Relaxed surfaces of BaTe2Ac7Sb5Se (R3m)

Miller indices refer to the conventional cell with roughly a = 4.8 Å, c = 92.9 Å. A slab's termination, or an adsorbate's site, needn't be the most stable one. Unless it was free, the lattice is the bulk crystal's, which may come from another functional.

A (11-20) slab with Ac6Sb2Se4 beyond the crystal's formula (Ac34Ba4Sb22Se8Te8), relaxed in r2SCAN+rVV10:
76
Lattice="8.2416 0 0 2.7472 31.0503 0 0 0 32.4541" pbc="T T F"
Se 4.005 15.172 9.938
Sb 1.543 9.887 10.286
Ac 7.159 8.049 10.519
Ac 4.111 12.015 10.628
Se 6.98 13.308 10.686
Ac 9.425 15.031 10.707
Te 2.691 2.05 12.521
Sb 8.229 5.783 12.452
Sb 5.461 9.783 12.635
Sb 8.27 17.251 12.623
Sb 5.501 21.134 12.582
Sb 2.658 25.094 12.58
Te 8.043 28.931 12.579
Ac 2.711 7.852 12.709
Ac 5.497 15.272 12.681
Ba 10.875 31.023 12.652
Ac 5.333 4.081 12.768
Ac 8.27 11.556 12.832
Ac 2.813 19.219 12.848
Ac 8.182 23.085 12.912
Ac 5.36 26.906 12.918
Se 2.662 13.428 12.958
Ba 4.013 0.013 14.929
Ac 1.33 4.003 14.93
Ac 6.823 19.185 14.946
Ac 4.073 23.066 14.888
Ac 9.506 26.959 14.878
Te 6.804 2.055 14.961
Ac 6.89 7.749 14.984
Sb 4.054 17.231 15.023
Sb 9.573 21.122 15.045
Te 3.998 28.98 15.022
Sb 4.097 5.845 15.076
Sb 1.444 9.66 15.123
Ac 4.134 11.623 15.117
Se 6.823 13.496 15.053
Ac 9.556 15.304 15.122
Sb 6.786 25.062 15.099
Sb 5.565 9.66 17.331
Ac 8.255 11.623 17.337
Ac 5.435 15.304 17.332
Sb 8.217 5.845 17.379
Se 2.702 13.496 17.401
Sb 8.174 17.231 17.431
Sb 5.452 21.122 17.409
Sb 2.665 25.062 17.355
Te 8.119 28.98 17.432
Ba 8.133 0.013 17.525
Te 2.683 2.055 17.493
Ac 5.451 4.003 17.524
Ac 2.769 7.749 17.47
Ac 2.702 19.185 17.508
Ac 8.194 23.066 17.566
Ac 5.385 26.959 17.576
Se 6.783 13.428 19.496
Ac 4.061 23.085 19.542
Ac 9.481 26.906 19.536
Ac 4.149 11.556 19.622
Ac 6.934 19.219 19.606
Ac 1.212 4.081 19.686
Ac 6.832 7.852 19.745
Sb 1.34 9.783 19.819
Ac 1.376 15.272 19.774
Sb 4.15 17.251 19.831
Ba 6.755 31.023 19.802
Te 6.812 2.05 19.933
Sb 9.621 21.134 19.872
Sb 6.779 25.094 19.874
Te 3.922 28.931 19.875
Sb 4.109 5.783 20.002
Ac 5.304 15.031 21.747
Ac 8.232 12.015 21.826
Se 2.859 13.308 21.768
Ac 3.038 8.049 21.935
Sb 5.663 9.887 22.168
Se 8.126 15.172 22.516

A (11-20) slab with Ac4Se4 beyond the crystal's formula (Ac32Ba4Sb20Se8Te8), relaxed in r2SCAN+rVV10:
72
Lattice="8.2416 0 0 2.7472 31.0503 0 0 0 32.4541" pbc="T T F"
Se 2.76 13.557 8.528
Ac 4.25 12.019 10.474
Ac 9.454 15.035 10.47
Se 6.859 13.528 10.68
Te 2.795 2.093 12.566
Sb 8.202 5.887 12.55
Sb 5.412 9.772 12.562
Sb 8.359 17.296 12.576
Sb 5.565 21.189 12.573
Sb 2.736 25.127 12.582
Te 8.139 28.944 12.555
Ba 10.969 31.045 12.649
Se 2.761 13.552 12.714
Ac 5.502 4.083 12.891
Ac 2.616 7.913 12.862
Ac 8.097 11.713 12.909
Ac 5.67 15.346 12.929
Ac 2.891 19.23 12.871
Ac 8.259 23.116 12.899
Ac 5.442 26.931 12.901
Ac 1.357 4.061 14.894
Ac 6.852 7.889 14.92
Ac 6.903 19.223 14.913
Ac 4.149 23.099 14.886
Ac 9.587 26.991 14.878
Ba 6.848 31.041 14.916
Te 6.876 2.037 15.019
Ac 4.116 11.733 15.036
Ac 1.412 15.351 15.042
Sb 9.648 21.169 15.043
Te 4.078 28.996 15.013
Sb 4.098 5.94 15.054
Sb 1.391 9.8 15.121
Se 6.886 13.536 15.116
Sb 4.127 17.297 15.107
Sb 6.863 25.095 15.092
Sb 5.512 9.8 17.333
Se 2.765 13.536 17.338
Sb 8.248 17.297 17.347
Te 2.755 2.037 17.435
Sb 8.219 5.94 17.4
Ac 8.237 11.733 17.418
Ac 5.533 15.351 17.412
Sb 5.527 21.169 17.411
Sb 2.743 25.095 17.362
Te 8.199 28.996 17.441
Ac 2.732 7.889 17.534
Ac 2.782 19.223 17.541
Ba 10.968 31.041 17.539
Ac 5.478 4.061 17.56
Ac 8.27 23.099 17.569
Ac 5.466 26.991 17.576
Ac 3.976 11.713 19.545
Ac 1.549 15.346 19.525
Ac 1.382 4.083 19.563
Ac 6.737 7.913 19.592
Ac 7.011 19.23 19.583
Ac 4.138 23.116 19.555
Ac 9.563 26.931 19.553
Se 6.882 13.552 19.74
Ba 6.848 31.045 19.805
Te 6.916 2.093 19.888
Sb 4.081 5.887 19.904
Sb 1.291 9.772 19.892
Sb 4.239 17.296 19.878
Sb 9.686 21.189 19.881
Sb 6.857 25.127 19.872
Te 4.018 28.944 19.899
Se 2.738 13.528 21.775
Ac 8.371 12.019 21.98
Ac 5.333 15.035 21.984
Se 6.88 13.557 23.926

A (11-20) slab with Ac6Sb2Se4 beyond the crystal's formula (Ac34Ba4Sb22Se8Te8), relaxed in r2SCAN+rVV10:
76
Lattice="8.2416 0 0 2.7472 31.0503 0 0 0 32.4541" pbc="T T F"
Se 1.492 11.901 9.94
Sb 3.925 17.172 10.282
Ac 6.529 18.97 10.495
Ac 1.378 15.053 10.626
Ac 4.317 12.047 10.705
Se 6.756 13.776 10.678
Sb 5.585 21.284 12.421
Sb 2.836 25.165 12.545
Te 2.871 2.132 12.561
Sb 8.264 5.949 12.552
Sb 5.49 9.832 12.612
Sb 8.306 17.325 12.622
Te 8.233 28.969 12.562
Ba 0.061 0.022 12.67
Ac 8.249 11.819 12.689
Ac 5.491 15.527 12.837
Ac 2.852 19.216 12.757
Ac 5.575 4.123 12.909
Ac 2.703 7.907 12.862
Se 2.856 13.658 12.95
Ac 8.401 23.199 12.879
Ac 5.536 26.968 12.916
Ba 4.18 0.026 14.911
Ac 1.43 4.103 14.895
Ac 4.193 23.153 14.917
Ac 9.675 26.996 14.894
Te 6.952 2.074 15.026
Ac 6.925 7.928 14.956
Sb 1.455 9.872 15.03
Ac 6.879 19.36 14.982
Sb 9.668 21.247 15.047
Te 4.156 29.025 15.027
Sb 4.173 5.985 15.07
Ac 4.198 11.788 15.118
Se 6.93 13.598 15.058
Ac 1.389 15.458 15.106
Sb 4.092 17.418 15.141
Sb 6.936 25.109 15.085
Ac 8.319 11.788 17.336
Ac 5.509 15.458 17.349
Sb 8.213 17.418 17.313
Te 2.831 2.074 17.428
Sb 8.293 5.985 17.384
Sb 5.575 9.872 17.424
Se 2.809 13.598 17.396
Sb 5.548 21.247 17.407
Sb 2.815 25.109 17.369
Te 8.277 29.025 17.427
Ba 0.059 0.026 17.543
Ac 2.804 7.928 17.498
Ac 2.758 19.36 17.472
Ac 8.314 23.153 17.537
Ac 5.551 4.103 17.559
Ac 5.554 26.996 17.56
Ac 1.455 4.123 19.545
Se 6.977 13.658 19.504
Ac 9.657 26.968 19.538
Ac 6.824 7.907 19.592
Ac 9.611 15.527 19.617
Ac 4.28 23.199 19.575
Ac 6.973 19.216 19.697
Ba 4.182 0.022 19.784
Sb 1.369 9.832 19.842
Ac 4.128 11.819 19.765
Sb 4.185 17.325 19.832
Te 6.992 2.132 19.893
Sb 4.143 5.949 19.902
Sb 6.957 25.165 19.91
Te 4.112 28.969 19.892
Sb 9.705 21.284 20.033
Ac 8.437 12.047 21.749
Se 2.635 13.776 21.777
Ac 5.499 15.053 21.828
Ac 2.409 18.97 21.959
Sb 8.046 17.172 22.173
Se 5.613 11.901 22.514

A (11-20) slab with Ac6Se4 beyond the crystal's formula (Ac34Ba4Sb20Se8Te8), relaxed in r2SCAN+rVV10:
74
Lattice="8.2416 0 0 2.7472 31.0503 0 0 0 32.4541" pbc="T T F"
Se 4.19 15.301 9.955
Se 7.246 13.264 10.518
Ac 6.669 7.746 10.614
Ac 4.417 12.242 10.593
Ac 1.339 15.121 10.682
Te 2.62 2.071 12.548
Sb 8.177 5.768 12.523
Sb 5.341 9.819 12.608
Sb 8.344 17.252 12.629
Sb 5.548 21.119 12.595
Sb 2.676 25.086 12.587
Te 8.032 28.933 12.599
Ac 5.235 4.171 12.717
Ac 2.64 7.792 12.724
Ac 5.627 15.254 12.719
Ba 10.839 31.026 12.655
Ac 8.164 11.586 12.881
Se 2.633 13.391 12.865
Ac 2.882 19.198 12.862
Ac 8.215 23.072 12.92
Ac 5.367 26.902 12.931
Ba 3.977 0.034 14.93
Te 6.745 2.065 14.931
Ac 4.104 23.052 14.891
Ac 9.514 26.95 14.882
Ac 1.271 4 14.978
Ac 6.824 7.806 14.989
Sb 4.114 17.194 15.03
Ac 6.873 19.159 14.952
Sb 9.614 21.105 15.045
Te 3.986 28.982 15.023
Sb 4.016 5.892 15.082
Sb 1.404 9.701 15.101
Ac 4.117 11.661 15.08
Se 6.881 13.477 15.069
Ac 1.378 15.279 15.103
Sb 6.804 25.051 15.101
Sb 8.137 5.892 17.372
Sb 5.525 9.701 17.353
Ac 8.238 11.661 17.374
Se 2.76 13.477 17.385
Ac 5.498 15.279 17.351
Sb 8.235 17.194 17.424
Sb 5.493 21.105 17.409
Sb 2.683 25.051 17.353
Te 8.107 28.982 17.431
Ba 8.098 0.034 17.524
Te 2.625 2.065 17.523
Ac 5.392 4 17.476
Ac 2.703 7.806 17.465
Ac 2.752 19.159 17.502
Ac 8.224 23.052 17.563
Ac 5.393 26.95 17.572
Ac 4.095 23.072 19.535
Ac 9.488 26.902 19.524
Ac 4.044 11.586 19.573
Se 6.754 13.391 19.589
Ac 7.003 19.198 19.592
Ac 1.114 4.171 19.738
Ac 6.761 7.792 19.731
Ac 1.506 15.254 19.735
Sb 1.22 9.819 19.846
Sb 4.223 17.252 19.825
Ba 6.718 31.026 19.799
Te 6.741 2.071 19.906
Sb 4.056 5.768 19.931
Sb 9.669 21.119 19.86
Sb 6.797 25.086 19.867
Te 3.911 28.933 19.855
Ac 2.548 7.746 21.84
Ac 5.46 15.121 21.772
Ac 8.538 12.242 21.861
Se 3.125 13.264 21.937
Se 8.31 15.301 22.499

A (11-20) slab with Ac4Ba2Se4 beyond the crystal's formula (Ac32Ba6Sb20Se8Te8), relaxed in r2SCAN+rVV10:
74
Lattice="8.2416 0 0 2.7472 31.0503 0 0 0 32.4541" pbc="T T F"
Se 2.785 13.546 8.566
Ba 6.842 31.045 10.421
Ac 4.281 12.006 10.507
Ac 9.466 15.024 10.5
Se 6.88 13.517 10.707
Te 2.782 2.129 12.541
Te 8.152 28.907 12.534
Ba 10.965 31.041 12.492
Sb 8.315 5.863 12.566
Sb 5.474 9.75 12.582
Sb 8.342 17.3 12.585
Sb 5.492 21.218 12.605
Sb 2.617 25.153 12.593
Se 2.78 13.541 12.739
Ac 5.689 3.967 12.786
Ac 5.248 27.047 12.79
Ac 2.696 7.879 12.867
Ac 8.132 11.705 12.935
Ac 2.845 19.255 12.897
Ac 8.182 23.143 12.893
Ac 5.673 15.334 12.952
Ac 6.923 7.829 14.93
Ac 6.866 19.242 14.915
Ac 4.069 23.166 14.898
Ac 9.523 27.001 14.948
Ba 6.846 31.04 14.949
Te 6.93 2.01 15.046
Ac 1.42 4.047 14.959
Sb 4.186 5.868 14.98
Ac 4.151 11.711 15.043
Ac 1.41 15.35 15.049
Sb 6.773 25.166 15.01
Te 4.02 29.022 15.041
Sb 1.441 9.765 15.122
Se 6.903 13.525 15.13
Sb 4.11 17.305 15.107
Sb 9.592 21.205 15.051
Sb 5.562 9.765 17.332
Se 2.783 13.525 17.324
Sb 8.23 17.305 17.347
Te 2.81 2.01 17.408
Ac 8.272 11.711 17.411
Ac 5.531 15.35 17.405
Sb 5.471 21.205 17.403
Sb 2.652 25.166 17.444
Te 8.141 29.022 17.414
Ac 5.541 4.047 17.495
Sb 8.307 5.868 17.474
Ac 2.802 7.829 17.524
Ac 2.745 19.242 17.539
Ac 5.402 27.001 17.506
Ba 10.967 31.04 17.505
Ac 8.189 23.166 17.557
Ac 4.011 11.705 19.519
Ac 1.553 15.334 19.502
Ac 6.817 7.879 19.587
Ac 6.966 19.255 19.557
Ac 4.061 23.143 19.561
Ac 1.568 3.967 19.668
Se 6.901 13.541 19.715
Ac 9.369 27.047 19.664
Sb 9.613 21.218 19.849
Te 6.903 2.129 19.913
Sb 4.194 5.863 19.889
Sb 1.353 9.75 19.872
Sb 4.221 17.3 19.869
Sb 6.738 25.153 19.861
Te 4.031 28.907 19.92
Ba 6.844 31.041 19.962
Se 2.759 13.517 21.747
Ac 8.402 12.006 21.947
Ac 5.346 15.024 21.954
Ba 10.962 31.045 22.033
Se 6.905 13.546 23.888

A (11-20) slab with Ac8Se4 beyond the crystal's formula (Ac36Ba4Sb20Se8Te8), relaxed in r2SCAN+rVV10:
76
Lattice="8.2416 0 0 2.7472 31.0503 0 0 0 32.4541" pbc="T T F"
Se 2.805 13.594 8.499
Ac 4.301 12.028 10.408
Ac 1.346 15.141 10.451
Ac 6.759 7.855 10.634
Ac 6.379 18.77 10.609
Se 6.927 13.593 10.653
Sb 5.589 21.189 12.472
Te 2.713 2.129 12.562
Sb 8.251 5.872 12.556
Sb 2.79 25.105 12.574
Te 8.14 28.959 12.617
Ba 8.187 0.014 12.676
Ac 5.325 4.246 12.725
Ac 2.732 7.887 12.718
Sb 5.463 9.899 12.686
Se 2.788 13.534 12.709
Sb 8.316 17.273 12.667
Ac 8.239 11.718 12.808
Ac 2.903 19.119 12.826
Ac 5.548 15.383 12.854
Ac 8.371 23.134 12.893
Ac 5.472 26.935 12.943
Ba 4.07 0.074 14.934
Te 6.829 2.126 14.932
Ac 4.165 23.081 14.93
Ac 9.617 26.956 14.902
Ac 1.354 4.068 14.974
Ac 6.888 7.9 15.02
Se 6.912 13.53 15.042
Ac 6.886 19.235 15.018
Sb 9.654 21.154 15.035
Te 4.079 29.012 15.033
Sb 4.098 5.965 15.081
Sb 1.446 9.813 15.059
Ac 4.155 11.755 15.099
Ac 1.41 15.322 15.068
Sb 4.128 17.263 15.142
Sb 6.895 25.056 15.084
Sb 8.248 17.263 17.312
Sb 8.219 5.965 17.373
Ac 2.767 7.9 17.434
Sb 5.567 9.813 17.395
Ac 8.276 11.755 17.355
Se 2.791 13.53 17.412
Ac 5.531 15.322 17.386
Ac 2.765 19.235 17.436
Sb 5.534 21.154 17.419
Sb 2.775 25.056 17.37
Te 8.2 29.012 17.421
Ba 8.191 0.074 17.52
Te 2.708 2.126 17.522
Ac 5.475 4.068 17.48
Ac 8.286 23.081 17.525
Ac 5.496 26.956 17.552
Ac 9.593 26.935 19.511
Ac 4.118 11.718 19.646
Ac 1.427 15.383 19.6
Ac 7.024 19.119 19.628
Ac 4.25 23.134 19.561
Ac 1.204 4.246 19.729
Ac 6.852 7.887 19.736
Se 6.909 13.534 19.745
Ba 4.066 0.014 19.778
Sb 1.342 9.899 19.768
Sb 4.195 17.273 19.787
Te 4.019 28.959 19.837
Te 6.834 2.129 19.892
Sb 4.13 5.872 19.898
Sb 6.911 25.105 19.88
Sb 9.71 21.189 19.982
Ac 2.638 7.855 21.82
Se 2.806 13.593 21.801
Ac 2.259 18.77 21.845
Ac 8.422 12.028 22.046
Ac 5.467 15.141 22.003
Se 6.926 13.594 23.955

A (11-20) slab with Ac6Se4Te2 beyond the crystal's formula (Ac34Ba4Sb20Se8Te10), relaxed in r2SCAN+rVV10:
76
Lattice="8.2416 0 0 2.7472 31.0503 0 0 0 32.4541" pbc="T T F"
Se 2.855 13.567 8.551
Te 6.968 2.401 10.187
Ac 1.388 4.085 10.529
Ac 4.358 12.018 10.477
Ac 9.538 15.038 10.495
Se 6.943 13.534 10.685
Ba 7.932 0.063 12.449
Te 2.679 2.027 12.579
Ac 5.511 4.088 12.605
Sb 8.242 6.011 12.556
Sb 5.535 9.775 12.568
Sb 8.368 17.281 12.582
Sb 5.527 21.174 12.587
Sb 2.638 25.12 12.615
Te 7.964 28.926 12.613
Se 2.824 13.509 12.73
Ac 2.845 7.823 12.77
Ac 8.178 11.724 12.923
Ac 5.703 15.327 12.933
Ac 2.881 19.202 12.883
Ac 8.201 23.097 12.911
Ac 5.332 26.923 12.904
Ac 6.891 19.198 14.917
Ac 4.093 23.079 14.891
Ac 9.491 27.008 14.89
Ba 4.011 0.019 14.981
Te 6.801 2.091 14.99
Ac 1.371 4.086 15.017
Ac 6.916 7.88 14.994
Sb 1.47 9.751 15.042
Ac 1.438 15.33 15.043
Sb 9.613 21.15 15.046
Te 3.971 29.022 14.965
Sb 4.15 5.916 15.057
Ac 4.19 11.679 15.054
Se 6.931 13.511 15.125
Sb 4.137 17.27 15.113
Sb 6.786 25.092 15.091
Se 2.81 13.511 17.329
Sb 8.258 17.27 17.341
Ac 5.492 4.086 17.437
Sb 8.271 5.916 17.397
Sb 5.591 9.751 17.412
Ac 8.311 11.679 17.4
Ac 5.559 15.33 17.412
Sb 5.492 21.15 17.408
Sb 2.665 25.092 17.363
Ba 8.132 0.019 17.473
Te 2.68 2.091 17.464
Ac 2.795 7.88 17.46
Ac 2.77 19.198 17.537
Te 8.092 29.022 17.489
Ac 8.214 23.079 17.563
Ac 5.37 27.008 17.564
Ac 4.057 11.724 19.531
Ac 1.582 15.327 19.521
Ac 4.081 23.097 19.543
Ac 7.002 19.202 19.571
Ac 9.453 26.923 19.55
Ac 6.966 7.823 19.684
Se 6.945 13.509 19.724
Ac 1.39 4.088 19.85
Sb 6.759 25.12 19.839
Te 3.843 28.926 19.842
Te 6.8 2.027 19.875
Sb 4.121 6.011 19.898
Sb 1.414 9.775 19.886
Sb 4.247 17.281 19.872
Sb 9.648 21.174 19.867
Ba 3.812 0.063 20.005
Se 2.822 13.534 21.769
Ac 5.508 4.085 21.925
Ac 8.478 12.018 21.977
Ac 5.417 15.038 21.96
Te 2.847 2.401 22.268
Se 6.976 13.567 23.903

A (11-20) slab with Ac4Ba2Se4Te2 beyond the crystal's formula (Ac32Ba6Sb20Se8Te10), relaxed in r2SCAN+rVV10:
76
Lattice="8.2416 0 0 2.7472 31.0503 0 0 0 32.4541" pbc="T T F"
Se 2.788 13.554 8.552
Te 4.218 29.078 10.237
Ba 6.863 30.921 10.3
Ac 4.275 12.002 10.496
Ac 9.457 15.02 10.489
Se 6.874 13.51 10.696
Te 2.877 2.112 12.491
Sb 8.326 5.89 12.54
Ba 2.767 31.04 12.529
Sb 5.478 9.756 12.574
Sb 8.332 17.287 12.583
Sb 5.47 21.194 12.615
Sb 2.572 25.092 12.643
Ac 5.177 27.076 12.616
Te 8.139 28.946 12.613
Se 2.777 13.539 12.73
Ac 5.671 4.058 12.832
Ac 2.708 7.898 12.877
Ac 8.136 11.708 12.926
Ac 5.666 15.322 12.945
Ac 2.832 19.231 12.894
Ac 8.162 23.111 12.888
Ac 1.437 4.057 14.914
Ac 6.931 7.855 14.925
Ac 6.853 19.221 14.915
Ac 4.058 23.144 14.908
Ac 9.507 26.968 14.94
Ba 4.11 0.021 14.963
Sb 4.184 5.896 15.026
Ac 4.155 11.717 15.039
Ac 1.404 15.34 15.045
Sb 9.58 21.176 15.048
Sb 6.745 25.162 14.975
Te 4.033 29.001 15.024
Te 6.921 2.057 15.052
Sb 1.445 9.779 15.127
Se 6.903 13.522 15.127
Sb 4.101 17.288 15.107
Sb 5.566 9.779 17.327
Se 2.782 13.522 17.327
Sb 8.222 17.288 17.347
Te 2.8 2.057 17.402
Sb 8.305 5.896 17.428
Ac 8.275 11.717 17.415
Ac 5.525 15.34 17.409
Sb 5.459 21.176 17.406
Te 8.154 29.001 17.43
Ba 8.231 0.021 17.491
Ac 5.558 4.057 17.54
Ac 2.81 7.855 17.529
Ac 2.732 19.221 17.539
Ac 8.179 23.144 17.546
Sb 2.624 25.162 17.479
Ac 5.386 26.968 17.514
Ac 4.015 11.708 19.528
Ac 1.545 15.322 19.509
Ac 1.55 4.058 19.622
Ac 6.828 7.898 19.577
Ac 6.953 19.231 19.56
Ac 4.042 23.111 19.566
Se 6.897 13.539 19.724
Sb 9.591 21.194 19.839
Sb 6.693 25.092 19.811
Ac 9.298 27.076 19.838
Te 4.019 28.946 19.841
Sb 4.205 5.89 19.914
Sb 1.357 9.756 19.881
Sb 4.211 17.287 19.871
Ba 6.888 31.04 19.925
Te 6.998 2.112 19.963
Se 2.753 13.51 21.758
Ac 8.396 12.002 21.958
Ac 5.336 15.02 21.965
Te 8.339 29.078 22.217
Ba 2.742 30.921 22.154
Se 6.909 13.554 23.902

A (11-20) slab with Ac16Sb8Se4 beyond the crystal's formula (Ac37Ba3Sb23Se7Te6), relaxed in r2SCAN+rVV10:
76
Lattice="8.2416 0 0 2.7472 31.0503 0 0 0 30.0749" pbc="T T F"
Se 2.384 13.381 8.338
Ac 8.145 11.771 8.444
Sb 4.277 5.815 10.228
Sb 1.421 9.776 10.315
Sb 4.161 17.351 10.303
Sb 6.693 25.073 10.25
Ac 4.093 11.765 10.35
Ac 1.634 4.132 10.509
Ac 6.803 7.99 10.454
Se 6.988 13.568 10.533
Ac 1.57 15.333 10.514
Ac 6.76 19.171 10.544
Ac 4.054 23.206 10.516
Ac 9.356 26.804 10.479
Te 8.173 28.973 12.54
Ba 2.763 31.016 12.528
Te 2.845 2.017 12.587
Sb 8.311 5.945 12.619
Ac 2.851 7.844 12.64
Sb 5.449 21.216 12.634
Ac 5.561 4.059 12.707
Sb 5.534 9.883 12.709
Se 2.813 13.552 12.693
Ac 5.5 15.419 12.711
Sb 8.233 17.295 12.675
Ac 2.719 19.248 12.695
Ac 8.187 23.153 12.681
Sb 2.686 25.124 12.693
Ac 5.478 26.931 12.734
Ac 8.307 11.717 12.819
Te 6.975 1.948 15.037
Ac 1.434 4.023 15.037
Sb 4.224 5.878 15.037
Ac 6.944 7.886 15.037
Sb 1.498 9.75 15.037
Ac 4.154 11.772 15.037
Se 6.876 13.589 15.037
Ac 1.378 15.364 15.037
Sb 4.073 17.321 15.037
Ac 6.841 19.264 15.037
Sb 9.562 21.209 15.037
Ac 4.045 23.143 15.037
Sb 6.832 25.078 15.037
Ac 9.559 27.036 15.037
Te 4.056 29.062 15.037
Ba 6.897 31.009 15.037
Ac 8.307 11.717 17.255
Ac 5.478 26.931 17.341
Ac 5.561 4.059 17.368
Ac 2.851 7.844 17.435
Sb 5.534 9.883 17.366
Se 2.813 13.552 17.382
Ac 5.5 15.419 17.364
Sb 8.233 17.295 17.4
Ac 2.719 19.248 17.38
Sb 5.449 21.216 17.441
Ac 8.187 23.153 17.394
Sb 2.686 25.124 17.382
Te 2.845 2.017 17.488
Sb 8.311 5.945 17.456
Te 8.173 28.973 17.535
Ba 2.763 31.016 17.546
Se 6.988 13.568 19.542
Ac 6.76 19.171 19.531
Ac 1.634 4.132 19.566
Ac 6.803 7.99 19.621
Ac 1.57 15.333 19.561
Ac 4.054 23.206 19.559
Ac 9.356 26.804 19.596
Ac 4.093 11.765 19.724
Sb 4.277 5.815 19.847
Sb 1.421 9.776 19.76
Sb 4.161 17.351 19.772
Sb 6.693 25.073 19.825
Ac 8.145 11.771 21.631
Se 2.384 13.381 21.737
